Relaxed structures: P63/mmc NbSe2(0001) on P-6m2 NbN(10-10)

5 cells of NbSe2(0001) on 6 of NbN(10-10), with [1-100] along [0001]; the film is strained by +2.1% and −4.3% in the plane and +1.1% along its normal. The learned potential PET-MAD placed the film on the substrate, for up to three pairs of terminations. DFT then relaxed up to 6 Å on each side of the interface, with the rest of the substrate held and the rest of the film rigid, and the same atoms of each slab alone.

The interface (30 N, 40 Nb and 20 Se atoms), relaxed in r2SCAN+rVV10:
90
Lattice="-5.7455 0 0 -2.8728 -8.8442 0 0 0 38.4" pbc="T T F"
Nb -5.746 -5.898 7.647
Nb -2.873 -5.898 7.647
Nb -5.746 -2.95 7.647
Nb -2.873 -2.95 7.647
Nb -2.873 -0.002 7.647
Nb 0 -0.002 7.647
N -7.184 -7.373 8.49
N -4.311 -7.373 8.49
N -4.311 -4.425 8.49
N -1.439 -4.425 8.49
N -4.311 -1.477 8.49
N -1.439 -1.477 8.49
Nb -5.747 -7.371 10.174
Nb -2.874 -7.371 10.174
Nb -5.747 -4.423 10.174
Nb -2.874 -4.423 10.174
Nb -5.747 -1.475 10.174
Nb -2.874 -1.475 10.174
N -7.185 -5.897 11.035
N -4.312 -5.897 11.035
N -4.312 -2.949 11.035
N -1.439 -2.949 11.035
N -4.312 -0.001 11.035
N -1.439 -0.001 11.035
Nb -5.745 -5.896 12.738
Nb -2.873 -5.896 12.738
Nb -5.745 -2.948 12.738
Nb -2.873 -2.948 12.738
Nb -2.873 0 12.738
Nb 0 0 12.738
N -7.182 -7.37 13.589
N -4.309 -7.37 13.589
N -4.309 -4.422 13.589
N -1.436 -4.422 13.589
N -4.309 -1.474 13.589
N -1.436 -1.474 13.589
Nb -5.746 -7.369 15.299
Nb -2.873 -7.37 15.302
Nb -5.746 -4.422 15.297
Nb -2.873 -4.422 15.303
Nb -5.746 -1.474 15.298
Nb -2.873 -1.474 15.302
N -7.184 -5.895 16.137
N -4.31 -5.896 16.136
N -4.31 -2.947 16.136
N -1.438 -2.948 16.135
N -4.31 0.001 16.137
N -1.438 0 16.136
Nb -5.747 -8.843 17.914
Nb -2.873 -8.843 17.906
Nb -5.747 -5.897 17.893
Nb -2.872 -5.897 17.93
Nb -5.748 -2.946 17.89
Nb -2.874 -2.946 17.933
N -7.182 -7.369 18.472
N -4.313 -7.37 18.471
N -7.179 -4.421 18.471
N -4.317 -4.422 18.472
N -4.315 -1.473 18.472
N -1.435 -1.475 18.47
Se -5.774 -8.091 21.249
Se -2.902 -6.255 21.242
Se -5.768 -4.524 21.249
Se -2.904 -2.76 21.244
Se -5.77 -0.941 21.244
Nb -7.726 -8.025 22.919
Nb -4.871 -6.306 22.91
Nb -1.943 -4.505 22.927
Nb -4.89 -2.738 22.906
Nb -1.953 -1.001 22.924
Se -5.771 -8.061 24.591
Se -2.905 -6.275 24.587
Se -5.757 -4.515 24.602
Se -2.911 -2.749 24.58
Se -5.761 -0.968 24.601
Se -3.767 -7.976 27.612
Se -6.639 -6.207 27.612
Se -3.767 -4.439 27.612
Se -0.894 -2.67 27.612
Se -3.767 -0.901 27.612
Nb -7.567 -7.976 29.275
Nb -4.694 -6.207 29.275
Nb -1.821 -4.439 29.275
Nb -4.694 -2.67 29.275
Nb -1.821 -0.901 29.275
Se -3.766 -7.975 30.959
Se -6.638 -6.207 30.959
Se -3.766 -4.438 30.959
Se -0.893 -2.669 30.959
Se -3.766 -0.9 30.959

The strained slab of P63/mmc NbSe2(0001) alone (10 Nb and 20 Se atoms), relaxed in r2SCAN+rVV10:
30
Lattice="-5.7455 0 0 -2.8728 -8.8442 0 0 0 23.04" pbc="T T F"
Se -5.789 -8.044 6.666
Se -2.916 -6.276 6.666
Se -5.789 -4.507 6.666
Se -2.916 -2.738 6.666
Se -5.789 -0.969 6.666
Nb -7.745 -8.046 8.352
Nb -4.873 -6.278 8.352
Nb -2 -4.509 8.352
Nb -4.873 -2.74 8.352
Nb -2 -0.971 8.352
Se -5.792 -8.043 10.019
Se -2.919 -6.274 10.019
Se -5.792 -4.505 10.019
Se -2.919 -2.736 10.019
Se -5.792 -0.967 10.019
Se -3.828 -8.048 12.988
Se -6.7 -6.279 12.988
Se -3.828 -4.51 12.988
Se -0.955 -2.741 12.988
Se -3.828 -0.973 12.988
Nb -7.628 -8.048 14.651
Nb -4.755 -6.279 14.651
Nb -1.882 -4.51 14.651
Nb -4.755 -2.742 14.651
Nb -1.882 -0.973 14.651
Se -3.827 -8.047 16.334
Se -6.699 -6.278 16.334
Se -3.827 -4.51 16.334
Se -0.954 -2.741 16.334
Se -3.827 -0.972 16.334
